Relaxed surfaces of Nb5In2 (I4/mmm)

Miller indices refer to the conventional cell with roughly a = 3.3 Å, c = 25.0 Å. A slab's termination, or an adsorbate's site, needn't be the most stable one. Unless it was free, the lattice is the bulk crystal's, which may come from another functional.

A (001) slab (2 In and 5 Nb atoms), relaxed in r2SCAN:
7
Lattice="3.4107 0 0 0 3.4107 0 0 0 24.4223" pbc="T T F"
In 0 0 7.432
Nb 1.705 1.705 9.11
Nb 0 0 10.589
Nb 1.705 1.705 12.211
Nb 0 0 13.833
Nb 1.705 1.705 15.313
In 0 0 16.991
